Relaxed structures: Pnma YAlO3(001) on R-3 MnTiO3(10-14)

1 cell of YAlO3(001) on 1 of MnTiO3(10-14), with [100] along [1-210]; the film is strained by +2.7% and −3.7% in the plane and +0.4% along its normal. The learned potential PET-MAD placed the film on the substrate, for up to three pairs of terminations. DFT then relaxed up to 6 Å on each side of the interface, with the rest of the substrate held and the rest of the film rigid, and the same atoms of each slab alone.

The interface (14 Al, 14 Mn, 84 O, 14 Ti and 14 Y atoms), relaxed in r2SCAN+rVV10:
140
Lattice="5.113 0 0 0 7.5555 0 0 0 50.4" pbc="T T F"
O 1.53 0.276 6.745
O 4.293 1.34 7.398
O 0.657 5.157 7.436
Ti 0.183 6.928 7.717
Mn 0.107 3.09 7.865
Ti 2.657 0.873 8.021
Mn 2.469 4.791 8.289
O 3.449 6.571 8.329
O 1.964 2.699 8.39
O 1.034 7.467 9.229
O 4.101 3.838 9.344
O 3.276 1.127 10.09
O 1.705 4.784 10.157
Ti 2.577 2.808 10.384
Mn 2.579 6.68 10.4
Mn 0.014 0.623 10.824
Ti 0.009 4.409 10.831
O 0.872 2.477 11.1
O 4.415 6.118 11.126
O 3.574 3.412 11.869
O 1.557 7.299 12.045
O 0.68 4.62 12.74
O 4.236 0.664 12.781
Mn 0 2.523 13.114
Ti 0 6.348 13.054
Ti 2.557 0.289 13.546
Mn 2.557 4.114 13.486
O 3.433 5.972 13.819
O 1.876 2.017 13.861
O 0.999 6.893 14.555
O 4.114 3.204 14.808
O 3.237 0.525 15.503
O 1.679 4.124 15.544
Ti 2.557 2.253 15.817
Mn 2.557 5.983 15.877
Mn 0 0.018 16.25
Ti 0 3.749 16.309
O 0.877 1.877 16.582
O 4.433 5.477 16.624
O 3.556 2.798 17.318
O 1.557 6.664 17.572
O 4.236 0.029 18.307
O 0.68 3.985 18.266
Mn 0 1.887 18.64
Ti 0 5.713 18.58
Mn 2.557 3.479 19.013
Ti 2.557 7.209 19.072
O 3.433 5.337 19.346
O 1.876 1.381 19.387
O 0.999 6.259 20.07
O 4.107 2.571 20.308
O 1.675 3.493 21.044
O 3.226 7.451 21.007
Ti 2.55 1.619 21.32
Mn 2.551 5.338 21.372
Mn 0 6.974 21.72
Ti 5.11 3.112 21.797
O 0.877 1.261 22.08
O 4.421 4.842 22.104
O 3.556 2.166 22.811
O 1.533 6.003 23.042
O 0.645 3.39 23.732
O 4.22 6.979 23.675
Ti 5.069 5.088 24.018
Mn 5.085 1.276 24.188
Mn 2.52 2.824 24.447
Ti 2.577 6.646 24.462
O 1.876 0.745 24.827
O 3.405 4.677 24.763
O 0.885 5.812 25.614
O 4.277 1.858 25.982
O 1.623 3 26.304
O 3.472 6.7 26.256
Y 2.515 1.012 27.068
Y 2.415 4.834 27.056
Al 4.938 6.24 27.138
Al 0.02 2.778 27.192
O 4.757 4.487 27.552
O 1.237 6.783 28.104
O 1.024 2.043 28.472
O 3.682 2.289 28.594
O 3.832 6.616 28.716
O 2.277 4.491 29.299
Y 4.945 0.682 29.755
Al 2.231 2.574 29.762
Al 2.266 6.403 29.75
Y 4.584 4.477 29.859
O 2.231 0.676 30.232
O 0.765 6.064 30.836
O 0.792 2.947 30.911
O 3.342 2.935 31.252
O 3.328 6.015 31.282
O 4.725 0.706 31.951
Y 2.042 4.484 32.319
Y 2.461 0.706 32.438
Al 4.808 2.594 32.379
Al 4.809 6.372 32.379
O 4.891 4.484 32.807
O 1.18 2.261 33.467
O 1.18 6.706 33.467
O 3.737 2.261 33.884
O 3.736 6.706 33.884
O 2.335 4.483 34.544
Y 5.018 0.706 34.913
Al 2.252 2.594 34.972
Y 4.599 4.484 35.031
Al 2.252 6.373 34.972
O 2.168 0.706 35.4
O 0.767 2.928 36.06
O 0.767 6.038 36.061
O 3.323 2.928 36.478
O 3.324 6.039 36.476
O 4.725 0.706 37.137
Y 2.042 4.484 37.505
Y 2.461 0.706 37.625
Al 4.808 2.594 37.565
Al 4.809 6.372 37.565
O 4.891 4.484 37.993
O 1.198 6.721 38.633
O 1.134 2.264 38.71
O 3.697 2.211 39.002
O 3.764 6.685 39.108
O 2.299 4.512 39.708
Y 4.998 0.706 40.168
Al 2.261 2.599 40.152
Y 4.682 4.473 40.208
Al 2.269 6.362 40.163
O 2.212 0.694 40.607
O 0.745 6.12 41.163
O 0.876 2.837 41.438
O 3.452 3.065 41.396
O 3.348 6.067 41.851
O 4.775 0.731 42.586
Al 4.516 2.629 42.735
Al 4.987 6.211 42.741
Y 2.287 0.562 42.843
Y 2.135 4.347 42.917
O 4.91 4.374 43.202
O 2.971 2.44 43.775
O 1.34 6.413 43.762

The strained slab of Pnma YAlO3(001) alone (14 Al, 42 O and 14 Y atoms), relaxed in r2SCAN+rVV10:
70
Lattice="5.113 0 0 0 7.5555 0 0 0 30.72" pbc="T T F"
O 1.523 2.741 6.565
O 3.155 6.334 6.57
O 4.695 0.812 7.122
Y 2.358 0.831 7.409
Y 2.214 4.624 7.481
Al 5.096 2.554 7.593
Al 4.614 6.529 7.589
O 4.821 4.449 7.74
O 1.139 6.663 8.469
O 1.032 2.115 8.938
O 3.613 2.347 8.884
O 3.739 6.62 9.159
O 2.272 4.49 9.715
Y 4.906 0.717 10.131
Al 2.229 2.581 10.175
Y 4.605 4.472 10.154
Al 2.218 6.375 10.165
O 2.198 0.669 10.611
O 0.721 6.056 11.213
O 0.788 2.967 11.322
O 3.355 2.915 11.611
O 3.292 6.014 11.687
O 4.709 0.698 12.338
Y 2.026 4.476 12.706
Y 2.445 0.698 12.825
Al 4.792 2.586 12.766
Al 4.792 6.364 12.766
O 4.875 4.475 13.193
O 1.163 2.253 13.854
O 1.163 6.698 13.854
O 3.72 2.253 14.271
O 3.72 6.698 14.27
O 2.319 4.475 14.931
Y 5.002 0.698 15.299
Al 2.236 2.586 15.359
Y 4.582 4.476 15.418
Al 2.236 6.365 15.359
O 2.152 0.698 15.786
O 0.751 2.92 16.446
O 0.751 6.03 16.448
O 3.306 2.92 16.865
O 3.308 6.031 16.863
O 4.709 0.698 17.524
Y 2.026 4.476 17.892
Y 2.445 0.698 18.011
Al 4.792 2.586 17.952
Al 4.792 6.364 17.952
O 4.875 4.475 18.38
O 1.182 6.713 19.02
O 1.117 2.256 19.097
O 3.68 2.203 19.389
O 3.748 6.677 19.495
O 2.283 4.504 20.095
Al 2.244 2.591 20.538
Y 4.981 0.698 20.555
Y 4.666 4.465 20.595
Al 2.253 6.354 20.55
O 2.196 0.686 20.993
O 0.729 6.112 21.55
O 0.86 2.829 21.825
O 3.436 3.057 21.782
O 3.331 6.059 22.238
O 4.759 0.723 22.973
Al 4.499 2.621 23.122
Al 4.971 6.203 23.128
Y 2.27 0.554 23.23
Y 2.119 4.339 23.303
O 4.894 4.366 23.589
O 1.323 6.405 24.148
O 2.954 2.432 24.162

The interface (14 Al, 14 Mn, 84 O, 14 Ti and 14 Y atoms), relaxed in r2SCAN+rVV10:
140
Lattice="5.113 0 0 0 7.5555 0 0 0 50.4" pbc="T T F"
O 1.53 0.276 6.813
O 4.293 1.34 7.467
O 0.657 5.157 7.504
Ti 0.183 6.928 7.785
Mn 0.107 3.09 7.934
Ti 2.657 0.873 8.089
Mn 2.469 4.791 8.357
O 3.449 6.571 8.398
O 1.964 2.699 8.458
O 1.034 7.467 9.298
O 4.101 3.838 9.412
O 3.276 1.127 10.159
O 1.705 4.784 10.226
Ti 2.577 2.808 10.453
Mn 2.579 6.68 10.468
Mn 0.014 0.623 10.892
Ti 0.009 4.409 10.899
O 0.872 2.477 11.168
O 4.415 6.118 11.194
O 3.574 3.412 11.938
O 1.557 7.299 12.114
O 4.236 0.664 12.849
O 0.68 4.62 12.808
Ti 0 6.348 13.122
Mn 0 2.523 13.182
Ti 2.557 0.289 13.614
Mn 2.557 4.114 13.555
O 1.876 2.017 13.929
O 3.433 5.972 13.888
O 0.999 6.893 14.623
O 4.114 3.204 14.877
O 3.237 0.525 15.571
O 1.679 4.124 15.612
Ti 2.557 2.253 15.885
Mn 2.557 5.983 15.945
Mn 0 0.018 16.318
Ti 0 3.749 16.378
O 0.877 1.877 16.651
O 4.433 5.477 16.692
O 3.556 2.798 17.386
O 1.557 6.664 17.64
O 0.68 3.985 18.334
O 4.236 0.029 18.375
Ti 0 5.713 18.648
Mn 0 1.887 18.708
Mn 2.557 3.479 19.081
Ti 2.557 7.209 19.141
O 3.433 5.337 19.414
O 1.876 1.381 19.455
O 0.999 6.267 20.13
O 4.131 2.569 20.381
O 3.224 7.448 21.064
O 1.695 3.485 21.155
Ti 2.546 1.615 21.38
Mn 2.543 5.341 21.449
Mn 5.105 7.007 21.775
Ti 5.102 3.084 21.881
O 4.437 4.818 22.122
O 0.902 1.273 22.166
O 3.602 2.129 22.862
O 1.431 6.051 23.047
O 4.153 7.045 23.729
O 0.55 3.377 23.996
Ti 4.967 5.137 24.056
Mn 5.022 1.248 24.412
Mn 2.508 2.868 24.37
O 3.245 4.771 24.541
Ti 2.489 6.679 24.471
O 1.904 0.857 24.843
O 0.713 5.907 25.611
O 3.032 2.903 26.329
O 3.143 6.552 26.292
O 4.832 1.016 26.582
Y 2.266 0.921 27.127
Y 2.1 4.754 27.105
Al 4.747 6.547 27.112
Al 4.572 2.736 27.333
O 4.743 4.587 27.533
O 1.077 6.839 28.223
O 1.019 2.467 28.285
O 3.681 6.848 28.703
O 3.604 2.365 28.785
O 2.241 4.655 29.338
Y 4.901 0.824 29.755
Al 2.118 2.758 29.789
Y 4.51 4.66 29.82
Al 2.16 6.549 29.761
O 2.031 0.858 30.211
O 0.655 3.109 30.882
O 0.661 6.21 30.859
O 3.2 3.097 31.299
O 3.217 6.216 31.282
O 4.611 0.878 31.951
Y 1.928 4.656 32.319
Y 2.347 0.878 32.438
Al 4.694 2.767 32.379
Al 4.695 6.544 32.379
O 4.777 4.656 32.807
O 1.066 2.433 33.467
O 1.066 6.878 33.467
O 3.623 2.433 33.884
O 3.622 6.878 33.884
O 2.221 4.655 34.544
Y 4.904 0.878 34.913
Al 2.138 2.766 34.972
Y 4.485 4.656 35.031
Al 2.138 6.545 34.972
O 2.054 0.878 35.4
O 0.653 3.1 36.06
O 0.653 6.21 36.061
O 3.209 3.1 36.478
O 3.21 6.211 36.476
O 4.611 0.878 37.137
Y 1.928 4.656 37.505
Y 2.347 0.878 37.625
Al 4.694 2.767 37.565
Al 4.695 6.544 37.565
O 4.777 4.656 37.993
O 1.079 2.433 38.627
O 1.078 6.878 38.628
O 3.621 2.42 39.072
O 3.62 6.89 39.071
O 2.246 4.655 39.732
Y 4.876 0.878 40.128
Al 2.143 2.766 40.16
Y 4.468 4.656 40.222
Al 2.143 6.544 40.161
O 2.018 0.877 40.599
O 0.616 3.052 41.134
O 0.618 6.255 41.136
O 3.213 3.049 41.717
O 3.215 6.261 41.714
O 4.514 0.877 42.579
Al 4.82 2.837 42.673
Al 4.821 6.474 42.674
Y 2.171 0.882 42.826
Y 1.984 4.659 42.907
O 4.642 4.655 43.13
O 1.222 2.655 43.674
O 1.224 6.659 43.674

The strained slab of Pnma YAlO3(001) alone (14 Al, 42 O and 14 Y atoms), relaxed in r2SCAN+rVV10:
70
Lattice="5.113 0 0 0 7.5555 0 0 0 30.72" pbc="T T F"
O 3.032 2.861 6.66
O 3.032 6.453 6.659
O 4.804 0.879 7.159
Y 2.209 0.879 7.386
Y 2.11 4.657 7.507
Al 4.548 2.687 7.651
O 4.845 4.657 7.74
Al 4.548 6.626 7.65
O 1.044 2.497 8.615
O 1.044 6.816 8.616
O 3.647 2.477 9.189
O 3.647 6.837 9.188
O 2.245 4.657 9.729
Y 4.903 0.879 10.129
Al 2.124 2.765 10.168
Y 4.509 4.657 10.191
Al 2.124 6.548 10.167
O 2.022 0.879 10.587
O 0.643 3.108 11.252
O 0.644 6.206 11.251
O 3.19 3.097 11.694
O 3.19 6.216 11.693
O 4.6 0.879 12.34
Y 1.917 4.657 12.708
Y 2.337 0.879 12.827
Al 4.684 2.768 12.768
Al 4.684 6.546 12.767
O 4.767 4.657 13.195
O 1.055 2.434 13.856
O 1.055 6.879 13.856
O 3.612 2.434 14.272
O 3.612 6.88 14.272
O 2.211 4.657 14.932
Y 4.893 0.879 15.301
Al 2.127 2.767 15.36
Y 4.474 4.657 15.42
Al 2.127 6.546 15.36
O 2.043 0.879 15.788
O 0.642 3.102 16.448
O 0.642 6.212 16.449
O 3.198 3.101 16.866
O 3.2 6.212 16.864
O 4.6 0.879 17.526
Y 1.917 4.657 17.894
Y 2.337 0.879 18.013
Al 4.684 2.768 17.954
Al 4.684 6.546 17.953
O 4.767 4.657 18.381
O 1.068 2.434 19.016
O 1.067 6.879 19.016
O 3.61 2.422 19.46
O 3.61 6.891 19.459
O 2.236 4.656 20.121
Y 4.865 0.879 20.516
Al 2.132 2.767 20.549
Al 2.133 6.545 20.549
Y 4.457 4.657 20.61
O 2.007 0.879 20.987
O 0.605 3.054 21.523
O 0.607 6.257 21.524
O 3.202 3.051 22.105
O 3.204 6.262 22.102
O 4.503 0.878 22.968
Al 4.809 2.838 23.061
Al 4.81 6.475 23.062
Y 2.16 0.884 23.215
Y 1.973 4.66 23.295
O 4.631 4.657 23.518
O 1.212 2.656 24.062
O 1.214 6.661 24.063
